Relaxed crystal structures

Li2SeO4·H2O (P21), relaxed in r2SCAN:
{"group": "P2_1", "cell": {"a": 5.588, "b": 4.979, "c": 8.412, "beta": 107.31}, "sites": [["Li", "2a", 0.0607, 0, 0.3976], ["Li", "2a", 0.1843, 0.5113, 0.0029], ["H", "2a", 0.4574, 0.8768, 0.3215], ["H", "2a", 0.5084, 0.116, 0.4509], ["Se", "2a", 0.2177, 0.0118, 0.7925], ["O", "2a", 0.0538, 0.1333, 0.6108], ["O", "2a", 0.1095, 0.1395, 0.9381], ["O", "2a", 0.1798, 0.6833, 0.7895], ["O", "2a", 0.4086, 0.9558, 0.4133], ["O", "2a", 0.4883, 0.5956, 0.174]]}

Li5O2(OH) (P21/m), relaxed in r2SCAN:
{"group": "P2_1/m", "cell": {"a": 9.836, "b": 3.241, "c": 4.589, "beta": 93.05}, "sites": [["O", "2e", 0.0819, 0.25, 0.2749], ["O", "2e", 0.4156, 0.25, 0.242], ["O", "2e", 0.742, 0.25, 0.2785], ["H", "2e", 0.0221, 0.25, 0.1023], ["Li", "2e", 0.2423, 0.25, -0.0226], ["Li", "2e", 0.5841, 0.25, 0.011], ["Li", "2e", 0.907, 0.25, 0.4987], ["Li", "2e", 0.2639, 0.25, 0.4892], ["Li", "2e", 0.5797, 0.25, 0.5121]]}

Li4O(OH)2 (C2/m), relaxed in r2SCAN:
{"group": "I2/m", "cell": {"a": 9.654, "b": 3.233, "c": 4.675, "beta": 94.69}, "sites": [["O", "2a", 0, 0, 0], ["O", "4i", 0.3303, 0, 0.0235], ["H", "4i", 0.2519, 0, 0.8813], ["Li", "4i", 0.1545, 0, 0.2616], ["Li", "4i", 0.5351, 0, 0.2739]]}

Li5O2(OH) (Cm), relaxed in r2SCAN:
{"group": "Im", "cell": {"a": 3.119, "b": 10.011, "c": 4.679, "beta": 92.37}, "sites": [["O", "2a", 0, 0, 0], ["H", "2a", 0.2815, 0, 0.0966], ["O", "4b", -0.0462, 0.325, 0.0392], ["Li", "2a", 0.4624, 0, 0.6756], ["Li", "4b", 0.4617, 0.3229, 0.2828], ["Li", "4b", 0.4428, 0.3428, 0.7923]]}

Li5O2(OH) (P21), relaxed in r2SCAN:
{"group": "P2_1", "cell": {"a": 4.595, "b": 4.6, "c": 7.313, "beta": 112.33}, "sites": [["O", "2a", 0.7439, 0.0201, 0.0205], ["H", "2a", 0.9179, 0.1209, 0.1216], ["O", "2a", 0.8904, 0.5, 0.3337], ["O", "2a", 0.4094, -0.0218, 0.3326], ["Li", "2a", 0.0763, 0.702, 0.169], ["Li", "2a", 0.5291, 0.2604, 0.1767], ["Li", "2a", 0.5856, 0.7635, 0.1853], ["Li", "2a", 0.2341, 0.2387, 0.4692], ["Li", "2a", 0.2431, 0.7406, 0.4974]]}

Li5O2(OH) (P-1), relaxed in r2SCAN:
{"group": "P-1", "cell": {"a": 6.624, "b": 3.164, "c": 7.365, "alpha": 107.25, "beta": 102.67, "gamma": 89.93}, "sites": [["O", "2i", 0.2495, 0.0699, -0.0076], ["H", "2i", 0.2718, 0.3479, 0.0981], ["O", "2i", 0.0726, 0.6295, 0.3276], ["O", "2i", 0.5967, 0.6422, 0.343], ["Li", "2i", 0.7911, 0.5292, 0.178], ["Li", "2i", 0.0627, 0.0193, 0.1742], ["Li", "2i", 0.525, 0.0364, 0.1913], ["Li", "2i", 0.122, 0.2491, 0.499], ["Li", "2i", 0.6351, 0.2724, 0.5331]]}

LiOH (P212121), relaxed in r2SCAN:
{"group": "P2_12_12_1", "cell": {"a": 6.406, "b": 3.334, "c": 4.365}, "sites": [["Li", "4a", 0.1483, 0.7458, 0.276], ["O", "4a", 0.1088, 0.2441, 0.5015], ["H", "4a", 0.0099, 0.3055, 0.6616]]}

LiOH (P213), relaxed in r2SCAN:
{"group": "P2_13", "cell": {"a": 4.515}, "sites": [["Li", "4a", 0.2167, 0.2167, 0.2167], ["O", "4a", 0.9792, 0.9792, 0.9792], ["H", "4a", 0.8556, 0.8556, 0.8556]]}

LiOH (R3m), relaxed in r2SCAN:
{"group": "R3m", "cell": {"a": 3.403, "c": 6.82}, "sites": [["Li", "3a", 0, 0, 0], ["O", "3a", 0, 0, 0.2844], ["H", "3a", 0, 0, 0.4262]]}

LiOH (P42), relaxed in r2SCAN:
{"group": "P4_2", "cell": {"a": 4.646, "c": 4.525}, "sites": [["Li", "2a", 0, 0, 0.25], ["Li", "2c", 0, 0.5, 0.1917], ["O", "4d", 0.2435, 0.2206, -0.0128], ["H", "4d", 0.4136, 0.2439, 0.1078]]}
